Relaxed structures: Im-3m Mo(100) on I-42d CuGaSe2(110)

9 cells of Mo(100) on 2 of CuGaSe2(110), with [02-1] along [1-11]; the film is strained by +1.7% and −3.8% in the plane and +0.9% along its normal. The learned potential PET-MAD placed the film on the substrate, for up to three pairs of terminations. DFT then relaxed up to 6 Å on each side of the interface, with the rest of the substrate held and the rest of the film rigid, and the same atoms of each slab alone.

The interface (Cu24Ga24Mo72Se48), relaxed in r2SCAN+rVV10:
168
Lattice="6.7912 0 0 2.4254 12.8617 0 0 0 48" pbc="T T F"
Se 3.39 2.473 6.719
Se 7.999 8.904 6.719
Se 5.645 5.7 7.06
Se 3.462 12.131 7.06
Ga 3.076 0.388 7.639
Ga 7.685 6.819 7.639
Cu 5.298 3.41 7.664
Cu 3.115 9.841 7.664
Cu 2.5 3.028 8.861
Cu 7.108 9.459 8.861
Ga 6.724 0.004 9.058
Se 6.889 2.422 9.073
Se 2.306 5.522 9.069
Ga 4.541 6.434 9.058
Se 4.706 8.853 9.073
Se 6.915 11.953 9.069
Se 3.437 2.401 11.004
Ga 5.724 3.226 11.029
Se 5.72 5.647 11.049
Cu 7.997 6.423 11.014
Se 8.046 8.832 11.004
Ga 3.541 9.657 11.029
Se 3.537 12.078 11.049
Cu 5.814 12.854 11.014
Cu 0 0 13.007
Se 6.813 2.399 13.023
Ga 2.304 3.215 13.007
Se 2.343 5.639 12.992
Cu 4.608 6.431 13.007
Se 4.63 8.83 13.023
Ga 6.912 9.646 13.007
Se 6.952 12.07 12.992
Ga 3.396 0 14.985
Se 3.435 2.424 15.001
Cu 5.7 3.215 14.985
Se 5.721 5.615 14.97
Ga 1.213 6.431 14.985
Se 8.043 8.855 15.001
Cu 3.517 9.646 14.985
Se 3.538 12.045 14.97
Se 6.831 2.424 16.948
Se 4.647 8.855 16.948
Ga 0 0 16.963
Cu 2.304 3.215 16.963
Se 2.326 5.615 16.978
Ga 4.608 6.431 16.963
Cu 6.912 9.646 16.963
Se 6.934 12.045 16.978
Cu 3.396 0 18.941
Se 3.417 2.399 18.926
Ga 5.7 3.215 18.941
Cu 1.213 6.431 18.941
Se 8.025 8.83 18.926
Ga 3.517 9.646 18.941
Se 5.739 5.639 18.956
Se 3.556 12.07 18.956
Cu 0 0 20.919
Se 6.813 2.399 20.934
Ga 2.304 3.215 20.919
Se 2.343 5.639 20.904
Cu 4.608 6.431 20.919
Se 4.63 8.83 20.934
Ga 6.912 9.646 20.919
Se 6.952 12.07 20.904
Ga 3.396 0 22.897
Se 3.435 2.424 22.912
Cu 5.7 3.215 22.897
Se 5.721 5.615 22.881
Ga 1.213 6.431 22.897
Se 8.043 8.855 22.912
Cu 3.517 9.646 22.897
Se 3.538 12.045 22.881
Ga 6.724 0.041 24.821
Se 6.831 2.429 24.794
Se 4.724 8.834 24.797
Cu 6.914 9.734 24.829
Cu 2.333 3.159 24.918
Se 2.379 5.574 24.925
Ga 4.649 6.42 24.902
Se 6.857 12.108 24.946
Se 8.133 8.674 26.554
Cu 3.15 0.317 26.668
Ga 5.644 3.137 26.807
Se 5.926 5.528 26.772
Ga 3.565 9.588 26.773
Se 3.424 12.059 26.809
Se 3.314 2.704 27.092
Cu 1.575 6.272 27.167
Se 7.146 2.159 28.403
Se 3.906 7.376 28.835
Se 5.216 10.171 28.792
Ga 2.42 4.589 28.89
Se 4.14 0.275 28.995
Cu 6.761 6.015 29.001
Ga 7.911 8.903 28.952
Cu 2.352 11.551 28.959
Mo 3.302 2.367 30.288
Mo 6.138 0.983 30.439
Mo 7.259 3.729 30.425
Mo 4.601 5.345 30.395
Mo 1.897 6.772 30.412
Mo 5.822 8.197 30.408
Mo 3.26 9.473 30.393
Mo 4.519 12.243 30.351
Mo 7.154 10.992 30.457
Mo 4.042 0.266 31.905
Mo 1.339 1.725 31.887
Mo 5.296 3.09 31.871
Mo 2.58 4.558 31.85
Mo 6.616 5.95 31.882
Mo 7.935 8.824 31.923
Mo 2.432 11.714 31.891
Mo 3.894 7.383 31.951
Mo 5.173 10.268 31.971
Mo 6.071 0.982 33.53
Mo 3.314 2.411 33.502
Mo 7.361 3.84 33.522
Mo 4.608 5.246 33.512
Mo 1.851 6.674 33.519
Mo 5.92 8.11 33.534
Mo 3.149 9.543 33.53
Mo 7.21 10.988 33.534
Mo 4.448 12.415 33.514
Mo 4.051 0.264 35.04
Mo 1.297 1.686 35.049
Mo 5.342 3.119 35.041
Mo 2.583 4.545 35.038
Mo 6.628 5.976 35.048
Mo 3.88 7.398 35.049
Mo 7.925 8.834 35.059
Mo 5.176 10.265 35.055
Mo 2.434 11.692 35.053
Mo 6.067 0.973 36.68
Mo 3.318 2.402 36.68
Mo 7.36 3.831 36.68
Mo 4.611 5.261 36.68
Mo 1.863 6.69 36.68
Mo 5.905 8.119 36.68
Mo 3.156 9.548 36.68
Mo 7.199 10.977 36.68
Mo 4.45 12.406 36.68
Mo 4.047 0.26 38.229
Mo 1.298 1.689 38.229
Mo 5.34 3.118 38.229
Mo 2.592 4.547 38.229
Mo 6.634 5.976 38.229
Mo 3.885 7.405 38.229
Mo 7.928 8.834 38.229
Mo 5.179 10.263 38.229
Mo 2.43 11.693 38.229
Mo 6.069 0.973 39.898
Mo 3.32 2.402 39.898
Mo 7.362 3.831 39.898
Mo 4.614 5.26 39.898
Mo 1.865 6.689 39.898
Mo 5.907 8.118 39.898
Mo 3.158 9.547 39.898
Mo 7.201 10.976 39.898
Mo 4.452 12.405 39.898
Mo 4.054 0.257 41.284
Mo 1.305 1.686 41.284
Mo 5.347 3.115 41.284
Mo 2.598 4.544 41.284
Mo 6.641 5.973 41.284
Mo 3.892 7.402 41.284
Mo 7.934 8.831 41.284
Mo 5.186 10.261 41.284
Mo 2.437 11.69 41.284

The strained slab of Im-3m Mo(100) alone (Mo72), relaxed in r2SCAN+rVV10:
72
Lattice="6.7912 0 0 2.4254 12.8617 0 0 0 24" pbc="T T F"
Mo 6.032 1.219 6.584
Mo 3.371 2.102 6.582
Mo 0.726 3.751 6.612
Mo 4.47 5.274 6.619
Mo 1.79 6.944 6.587
Mo 5.906 7.845 6.585
Mo 3.341 9.399 6.599
Mo 7.207 10.957 6.63
Mo 4.263 12.506 6.599
Mo 4.046 0.193 8.022
Mo 1.292 1.675 8.044
Mo 5.328 3.131 8.017
Mo 6.633 5.929 8.016
Mo 3.876 7.373 8.044
Mo 7.917 8.858 8.021
Mo 5.195 10.251 8.024
Mo 2.406 11.663 8.027
Mo 2.587 4.527 8.06
Mo 6.061 0.957 9.665
Mo 3.322 2.369 9.666
Mo 7.357 3.809 9.687
Mo 4.609 5.245 9.689
Mo 1.848 6.683 9.668
Mo 5.901 8.096 9.665
Mo 3.158 9.53 9.675
Mo 7.195 10.957 9.702
Mo 4.441 12.383 9.677
Mo 4.038 0.231 11.206
Mo 1.291 1.671 11.212
Mo 5.334 3.104 11.207
Mo 2.586 4.527 11.216
Mo 6.629 5.95 11.207
Mo 3.88 7.381 11.212
Mo 7.926 8.822 11.206
Mo 5.176 10.244 11.208
Mo 2.422 11.671 11.209
Mo 6.062 0.954 12.832
Mo 3.313 2.383 12.832
Mo 7.356 3.812 12.832
Mo 4.607 5.241 12.832
Mo 1.858 6.67 12.832
Mo 5.901 8.099 12.832
Mo 3.152 9.528 12.832
Mo 7.194 10.957 12.832
Mo 4.445 12.387 12.832
Mo 4.043 0.24 14.381
Mo 1.294 1.669 14.381
Mo 5.336 3.099 14.381
Mo 2.587 4.528 14.381
Mo 6.63 5.957 14.381
Mo 3.881 7.386 14.381
Mo 7.923 8.815 14.381
Mo 5.175 10.244 14.381
Mo 2.426 11.673 14.381
Mo 6.064 0.953 16.049
Mo 3.316 2.382 16.049
Mo 7.358 3.812 16.049
Mo 4.609 5.241 16.049
Mo 1.86 6.67 16.049
Mo 5.903 8.099 16.049
Mo 3.154 9.528 16.049
Mo 7.196 10.957 16.049
Mo 4.447 12.386 16.049
Mo 4.049 0.238 17.436
Mo 1.3 1.667 17.436
Mo 5.343 3.096 17.436
Mo 2.594 4.525 17.436
Mo 6.636 5.954 17.436
Mo 3.888 7.383 17.436
Mo 7.93 8.812 17.436
Mo 5.181 10.241 17.436
Mo 2.432 11.67 17.436
